Relaxed structures from a DFT study of HF adsorbed on bare Co(0001)

They can include metastable forms and reference structures, such as a clean host or a free molecule. Learned potentials proposed many of the starting structures, and made any amorphous part.

A slab (Co64FH, net moment 115.3 μB), relaxed in r2SCAN+rVV10 with the first 32 atoms held:
66
Lattice="9.8533 0 0 -4.9267 8.5332 0 0 0 23" pbc="T T F"
Co 0 1.422 5
Co 2.463 1.422 5
Co 4.927 1.422 5
Co 7.39 1.422 5
Co -1.232 3.555 5
Co 1.232 3.555 5
Co 3.695 3.555 5
Co 6.158 3.555 5
Co -2.463 5.689 5
Co 0 5.689 5
Co 2.463 5.689 5
Co 4.927 5.689 5
Co -3.695 7.822 5
Co -1.232 7.822 5
Co 1.232 7.822 5
Co 3.695 7.822 5
Co 1.232 0.711 7.001
Co 3.695 0.711 7.001
Co 6.158 0.711 7.001
Co 8.622 0.711 7.001
Co 0 2.844 7.001
Co 2.463 2.844 7.001
Co 4.927 2.844 7.001
Co 7.39 2.844 7.001
Co -1.232 4.978 7.001
Co 1.232 4.978 7.001
Co 3.695 4.978 7.001
Co 6.158 4.978 7.001
Co -2.463 7.111 7.001
Co 0 7.111 7.001
Co 2.463 7.111 7.001
Co 4.927 7.111 7.001
Co -0.04 1.445 9.062
Co 2.422 1.446 9.063
Co 4.887 1.445 9.059
Co 7.349 1.444 9.059
Co -1.271 3.578 9.059
Co 1.192 3.579 9.062
Co 3.653 3.576 9.056
Co 6.118 3.586 9.076
Co -2.51 5.708 9.076
Co -0.04 5.713 9.059
Co 2.422 5.714 9.057
Co 4.895 5.707 9.068
Co -3.734 7.847 9.057
Co -1.272 7.845 9.059
Co 1.192 7.845 9.065
Co 3.652 7.845 9.058
Co 1.196 0.729 10.99
Co 3.66 0.731 10.987
Co 6.124 0.729 10.989
Co 8.589 0.728 10.989
Co -0.032 2.862 10.988
Co 2.43 2.866 10.99
Co 4.885 2.858 10.983
Co 7.361 2.854 10.982
Co -1.255 4.997 10.982
Co 1.2 4.997 10.989
Co 3.648 5.001 10.974
Co 6.126 4.995 11.044
Co -2.496 7.139 10.983
Co -0.033 7.131 10.989
Co 2.432 7.129 10.995
Co 4.883 7.138 10.975
H 5.154 5.512 13.309
F 5.957 5.071 13.504

A slab (Co64FH, net moment 115.3 μB), relaxed in r2SCAN+rVV10 with the first 32 atoms held:
66
Lattice="9.8533 0 0 -4.9267 8.5332 0 0 0 23" pbc="T T F"
Co 0 1.422 5
Co 2.463 1.422 5
Co 4.927 1.422 5
Co 7.39 1.422 5
Co -1.232 3.555 5
Co 1.232 3.555 5
Co 3.695 3.555 5
Co 6.158 3.555 5
Co -2.463 5.689 5
Co 0 5.689 5
Co 2.463 5.689 5
Co 4.927 5.689 5
Co -3.695 7.822 5
Co -1.232 7.822 5
Co 1.232 7.822 5
Co 3.695 7.822 5
Co 1.232 0.711 7.001
Co 3.695 0.711 7.001
Co 6.158 0.711 7.001
Co 8.622 0.711 7.001
Co 0 2.844 7.001
Co 2.463 2.844 7.001
Co 4.927 2.844 7.001
Co 7.39 2.844 7.001
Co -1.232 4.978 7.001
Co 1.232 4.978 7.001
Co 3.695 4.978 7.001
Co 6.158 4.978 7.001
Co -2.463 7.111 7.001
Co 0 7.111 7.001
Co 2.463 7.111 7.001
Co 4.927 7.111 7.001
Co -0.04 1.445 9.059
Co 2.422 1.446 9.059
Co 4.887 1.446 9.063
Co 7.349 1.445 9.062
Co -1.274 3.578 9.059
Co 1.191 3.587 9.076
Co 3.656 3.577 9.057
Co 6.117 3.579 9.062
Co -2.504 5.713 9.059
Co -0.033 5.708 9.075
Co 2.414 5.708 9.07
Co 4.887 5.714 9.057
Co -3.736 7.845 9.065
Co -1.272 7.845 9.059
Co 1.19 7.848 9.057
Co 3.657 7.845 9.057
Co 1.198 0.729 10.989
Co 3.663 0.731 10.987
Co 6.126 0.729 10.99
Co 8.587 0.729 10.989
Co -0.04 2.854 10.982
Co 2.437 2.858 10.982
Co 4.893 2.866 10.99
Co 7.354 2.862 10.989
Co -1.276 4.997 10.981
Co 1.196 4.996 11.046
Co 3.674 5.001 10.975
Co 6.122 4.997 10.989
Co -2.498 7.131 10.989
Co -0.035 7.14 10.982
Co 2.439 7.14 10.975
Co 4.889 7.129 10.995
H 2.161 5.547 13.319
F 1.362 5.09 13.492

A slab (Co64FH, net moment 115.3 μB), relaxed in r2SCAN+rVV10 with the first 32 atoms held:
66
Lattice="9.8533 0 0 -4.9267 8.5332 0 0 0 23" pbc="T T F"
Co 0 1.422 5
Co 2.463 1.422 5
Co 4.927 1.422 5
Co 7.39 1.422 5
Co -1.232 3.555 5
Co 1.232 3.555 5
Co 3.695 3.555 5
Co 6.158 3.555 5
Co -2.463 5.689 5
Co 0 5.689 5
Co 2.463 5.689 5
Co 4.927 5.689 5
Co -3.695 7.822 5
Co -1.232 7.822 5
Co 1.232 7.822 5
Co 3.695 7.822 5
Co 1.232 0.711 7.001
Co 3.695 0.711 7.001
Co 6.158 0.711 7.001
Co 8.622 0.711 7.001
Co 0 2.844 7.001
Co 2.463 2.844 7.001
Co 4.927 2.844 7.001
Co 7.39 2.844 7.001
Co -1.232 4.978 7.001
Co 1.232 4.978 7.001
Co 3.695 4.978 7.001
Co 6.158 4.978 7.001
Co -2.463 7.111 7.001
Co 0 7.111 7.001
Co 2.463 7.111 7.001
Co 4.927 7.111 7.001
Co -0.034 1.442 9.075
Co 2.415 1.441 9.074
Co 4.888 1.447 9.057
Co 7.349 1.445 9.058
Co -1.272 3.579 9.058
Co 1.191 3.581 9.059
Co 3.655 3.578 9.058
Co 6.118 3.579 9.064
Co -2.504 5.71 9.056
Co -0.04 5.713 9.064
Co 2.423 5.712 9.062
Co 4.887 5.712 9.059
Co -1.27 7.844 9.053
Co 1.191 7.845 9.064
Co 3.653 7.844 9.059
Co -3.736 7.854 9.073
Co 1.197 0.731 11.047
Co 3.672 0.727 10.975
Co 6.123 0.73 10.989
Co 8.578 0.73 10.981
Co -0.038 2.873 10.981
Co 2.437 2.87 10.983
Co 4.893 2.861 10.99
Co 7.355 2.864 10.988
Co -1.266 4.999 10.989
Co 1.198 4.999 10.989
Co 3.662 4.997 10.987
Co 6.127 4.998 10.99
Co -2.489 7.121 10.973
Co -0.036 7.131 10.996
Co 2.428 7.13 10.989
Co 4.891 7.121 10.983
H 2.114 0.12 13.349
F 1.341 0.625 13.501

A slab (Co64FH, net moment 115.3 μB), relaxed in r2SCAN+rVV10 with the first 32 atoms held:
66
Lattice="9.8533 0 0 -4.9267 8.5332 0 0 0 23" pbc="T T F"
Co 0 1.422 5
Co 2.463 1.422 5
Co 4.927 1.422 5
Co 7.39 1.422 5
Co -1.232 3.555 5
Co 1.232 3.555 5
Co 3.695 3.555 5
Co 6.158 3.555 5
Co -2.463 5.689 5
Co 0 5.689 5
Co 2.463 5.689 5
Co 4.927 5.689 5
Co -3.695 7.822 5
Co -1.232 7.822 5
Co 1.232 7.822 5
Co 3.695 7.822 5
Co 1.232 0.711 7.001
Co 3.695 0.711 7.001
Co 6.158 0.711 7.001
Co 8.622 0.711 7.001
Co 0 2.844 7.001
Co 2.463 2.844 7.001
Co 4.927 2.844 7.001
Co 7.39 2.844 7.001
Co -1.232 4.978 7.001
Co 1.232 4.978 7.001
Co 3.695 4.978 7.001
Co 6.158 4.978 7.001
Co -2.463 7.111 7.001
Co 0 7.111 7.001
Co 2.463 7.111 7.001
Co 4.927 7.111 7.001
Co -0.031 1.44 9.068
Co 2.417 1.442 9.076
Co 4.886 1.446 9.059
Co 7.348 1.448 9.057
Co -1.274 3.579 9.057
Co 1.193 3.581 9.056
Co 3.655 3.578 9.059
Co 6.119 3.578 9.065
Co -2.504 5.711 9.059
Co -0.04 5.712 9.062
Co 2.422 5.713 9.063
Co 4.887 5.712 9.059
Co -1.271 7.845 9.059
Co 1.192 7.846 9.062
Co 3.653 7.843 9.056
Co -3.735 7.853 9.076
Co 1.2 0.729 11.044
Co 3.672 0.731 10.982
Co 6.127 0.73 10.989
Co 8.576 0.735 10.974
Co -0.044 2.872 10.975
Co 2.43 2.873 10.983
Co 4.894 2.865 10.989
Co 7.359 2.862 10.995
Co -1.265 4.995 10.989
Co 1.196 4.995 10.99
Co 3.66 4.998 10.987
Co 6.124 4.996 10.989
Co -2.492 7.121 10.982
Co -0.032 7.129 10.988
Co 2.43 7.133 10.99
Co 4.885 7.125 10.983
H 0.251 1.28 13.302
F 1.043 0.82 13.497

A slab (Co64FH, net moment 103.8 μB), relaxed in rev-vdW-DF2 with the first 32 atoms held:
66
Lattice="9.8918 0 0 -4.9459 8.5665 0 0 0 23.0897" pbc="T T F"
Co 0 1.428 5.019
Co 2.473 1.428 5.019
Co 4.946 1.428 5.019
Co 7.419 1.428 5.019
Co -1.237 3.569 5.019
Co 1.237 3.569 5.019
Co 3.709 3.569 5.019
Co 6.182 3.569 5.019
Co -2.473 5.711 5.019
Co 0 5.711 5.019
Co 2.473 5.711 5.019
Co 4.946 5.711 5.019
Co -3.709 7.853 5.019
Co -1.237 7.853 5.019
Co 1.237 7.853 5.019
Co 3.709 7.853 5.019
Co 1.237 0.714 7.028
Co 3.709 0.714 7.028
Co 6.182 0.714 7.028
Co 8.656 0.714 7.028
Co 0 2.855 7.028
Co 2.473 2.855 7.028
Co 4.946 2.855 7.028
Co 7.419 2.855 7.028
Co -1.237 4.997 7.028
Co 1.237 4.997 7.028
Co 3.709 4.997 7.028
Co 6.182 4.997 7.028
Co -2.473 7.139 7.028
Co 0 7.139 7.028
Co 2.473 7.139 7.028
Co 4.946 7.139 7.028
Co 0.011 1.422 9.07
Co 2.483 1.422 9.07
Co 4.957 1.422 9.07
Co 7.43 1.421 9.069
Co -1.226 3.563 9.069
Co 1.247 3.564 9.072
Co 3.72 3.562 9.067
Co 6.193 3.563 9.07
Co -2.462 5.705 9.07
Co 0.012 5.704 9.073
Co 2.481 5.703 9.072
Co 4.957 5.706 9.068
Co -3.699 7.846 9.071
Co -1.226 7.846 9.07
Co 1.246 7.847 9.067
Co 3.722 7.846 9.068
Co 1.244 0.708 11.015
Co 3.718 0.71 11.014
Co 6.191 0.708 11.014
Co 8.662 0.707 11.014
Co 0.006 2.848 11.012
Co 2.484 2.85 11.013
Co 7.425 2.85 11.014
Co 4.953 2.853 11.014
Co -1.233 4.992 11.012
Co 1.243 4.992 11.027
Co 3.722 4.996 11.008
Co 6.187 4.993 11.015
Co -2.466 7.134 11.015
Co 0.009 7.138 11.013
Co 2.486 7.138 11.008
Co 4.951 7.133 11.018
H 2.285 5.623 13.258
F 1.645 5.236 13.843

A slab (Co64FH, net moment 105.9 μB), relaxed in vdW-DF2 with the first 32 atoms held:
66
Lattice="10.2031 0 0 -5.1016 8.8362 0 0 0 23.8165" pbc="T T F"
Co 0 1.472 5.178
Co 2.55 1.472 5.178
Co 5.102 1.472 5.178
Co 7.652 1.472 5.178
Co -1.276 3.681 5.178
Co 1.276 3.681 5.178
Co 3.826 3.681 5.178
Co 6.377 3.681 5.178
Co -2.55 5.891 5.178
Co 0 5.891 5.178
Co 2.55 5.891 5.178
Co 5.102 5.891 5.178
Co -3.826 8.1 5.178
Co -1.276 8.1 5.178
Co 1.276 8.1 5.178
Co 3.826 8.1 5.178
Co 1.276 0.736 7.25
Co 3.826 0.736 7.25
Co 6.377 0.736 7.25
Co 8.928 0.736 7.25
Co 0 2.945 7.25
Co 2.55 2.945 7.25
Co 5.102 2.945 7.25
Co 7.652 2.945 7.25
Co -1.276 5.155 7.25
Co 1.276 5.155 7.25
Co 3.826 5.155 7.25
Co 6.377 5.155 7.25
Co -2.55 7.363 7.25
Co 0 7.363 7.25
Co 2.55 7.363 7.25
Co 5.102 7.363 7.25
Co 0.013 1.465 9.36
Co 2.564 1.465 9.36
Co 5.115 1.465 9.36
Co 7.666 1.465 9.36
Co -1.262 3.674 9.359
Co 1.289 3.673 9.359
Co 3.839 3.673 9.358
Co 6.39 3.674 9.359
Co -2.537 5.883 9.36
Co 0.013 5.883 9.358
Co 2.564 5.883 9.358
Co 5.116 5.884 9.358
Co -3.813 8.092 9.36
Co -1.262 8.092 9.36
Co 1.288 8.093 9.358
Co 3.84 8.093 9.358
Co 1.286 0.731 11.361
Co 3.837 0.731 11.361
Co 6.388 0.729 11.36
Co 8.938 0.729 11.36
Co 0.011 2.941 11.36
Co 2.561 2.942 11.362
Co 5.111 2.941 11.36
Co 7.663 2.939 11.36
Co -1.263 5.149 11.36
Co 1.287 5.149 11.359
Co 3.836 5.149 11.358
Co 6.386 5.149 11.36
Co -2.54 7.357 11.361
Co 0.012 7.357 11.362
Co 2.561 7.357 11.358
Co 5.11 7.356 11.362
H 2.576 5.899 13.702
F 2.584 5.902 14.648
